Relaxed crystal structures

SrLaCuS3 (Pnma), relaxed in HSE06:
{"group": "Pnma", "cell": {"a": 11.217, "b": 4.134, "c": 11.607}, "sites": [["Sr", "4c", 0.1803, 0.25, 0.0074], ["La", "4c", 0.0107, 0.25, 0.6828], ["Cu", "4c", 0.2544, 0.25, 0.2886], ["S", "4c", 0.1153, 0.25, 0.4417], ["S", "4c", 0.2764, 0.25, 0.6947], ["S", "4c", 0.4493, 0.25, 0.3585]]}

BaLaCuTe3 (Pnma), relaxed in HSE06:
{"group": "Pnma", "cell": {"a": 12.697, "b": 4.685, "c": 12.97}, "sites": [["Ba", "4c", 0.1912, 0.25, -0.002], ["La", "4c", 0.0183, 0.25, 0.6835], ["Cu", "4c", 0.2604, 0.25, 0.2922], ["Te", "4c", 0.1087, 0.25, 0.4397], ["Te", "4c", 0.2775, 0.25, 0.7011], ["Te", "4c", 0.4558, 0.25, 0.3559]]}

BaBiCuTe3 (Pnma), relaxed in HSE06:
{"group": "Pnma", "cell": {"a": 13.55, "b": 4.567, "c": 12.664}, "sites": [["Ba", "4c", 0.1771, 0.25, -0.0032], ["Bi", "4c", 0.9728, 0.25, 0.6827], ["Cu", "4c", 0.2658, 0.25, 0.2944], ["Te", "4c", 0.1236, 0.25, 0.4517], ["Te", "4c", 0.2845, 0.25, 0.7043], ["Te", "4c", 0.4557, 0.25, 0.3408]]}

PbBiCuTe3 (Pnma), relaxed in HSE06:
{"group": "Pnma", "cell": {"a": 13.397, "b": 4.418, "c": 12.476}, "sites": [["Pb", "4c", 0.1566, 0.25, 0.0067], ["Bi", "4c", 0.9701, 0.25, 0.6831], ["Cu", "4c", 0.2653, 0.25, 0.3024], ["Te", "4c", 0.1247, 0.25, 0.4511], ["Te", "4c", 0.2839, 0.25, 0.6928], ["Te", "4c", 0.4556, 0.25, 0.3564]]}

PbLaCuSe3 (Pnma), relaxed in HSE06:
{"group": "Pnma", "cell": {"a": 11.654, "b": 4.303, "c": 12.025}, "sites": [["Pb", "4c", 0.177, 0.25, 0.0067], ["La", "4c", 0.0133, 0.25, 0.6824], ["Cu", "4c", 0.2536, 0.25, 0.2932], ["Se", "4c", 0.1098, 0.25, 0.4413], ["Se", "4c", 0.2777, 0.25, 0.6917], ["Se", "4c", 0.4526, 0.25, 0.3642]]}

TlCuThTe3 (Pnma), relaxed in HSE06:
{"group": "Pnma", "cell": {"a": 12.273, "b": 4.635, "c": 12.79}, "sites": [["Tl", "4c", 0.1923, 0.25, -0.0073], ["Th", "4c", 0.0267, 0.25, 0.6867], ["Cu", "4c", 0.2622, 0.25, 0.2906], ["Te", "4c", 0.0998, 0.25, 0.4369], ["Te", "4c", 0.2821, 0.25, 0.6959], ["Te", "4c", 0.4619, 0.25, 0.3524]]}

PbBiCuTeSe2 (Pnma), relaxed in HSE06:
{"group": "Pnma", "cell": {"a": 12.558, "b": 4.302, "c": 12.113}, "sites": [["Pb", "4c", 0.1503, 0.25, 0.0008], ["Bi", "4c", 0.9749, 0.25, 0.6835], ["Cu", "4c", 0.2666, 0.25, 0.3114], ["Se", "4c", 0.1155, 0.25, 0.4398], ["Te", "4c", 0.2756, 0.25, 0.6899], ["Se", "4c", 0.4578, 0.25, 0.358]]}

PbLuCuSe3 (Pnma), relaxed in HSE06:
{"group": "Pnma", "cell": {"a": 10.486, "b": 4.036, "c": 13.493}, "sites": [["Pb", "4c", 0.2236, 0.25, -0.0027], ["Lu", "4c", 0.4794, 0.25, 0.7564], ["Cu", "4c", 0.2639, 0.25, 0.2787], ["Se", "4c", 0.0834, 0.25, 0.3915], ["Se", "4c", 0.2331, 0.25, 0.6696], ["Se", "4c", 0.4568, 0.25, 0.3841]]}

PbLuCuSe2S (Pnma), relaxed in HSE06:
{"group": "Pnma", "cell": {"a": 10.472, "b": 3.963, "c": 13.316}, "sites": [["Pb", "4c", 0.2191, 0.25, -0.0071], ["Lu", "4c", 0.4743, 0.25, 0.7511], ["Cu", "4c", 0.2742, 0.25, 0.2821], ["Se", "4c", 0.0903, 0.25, 0.3932], ["Se", "4c", 0.2268, 0.25, 0.6672], ["S", "4c", 0.4618, 0.25, 0.3771]]}
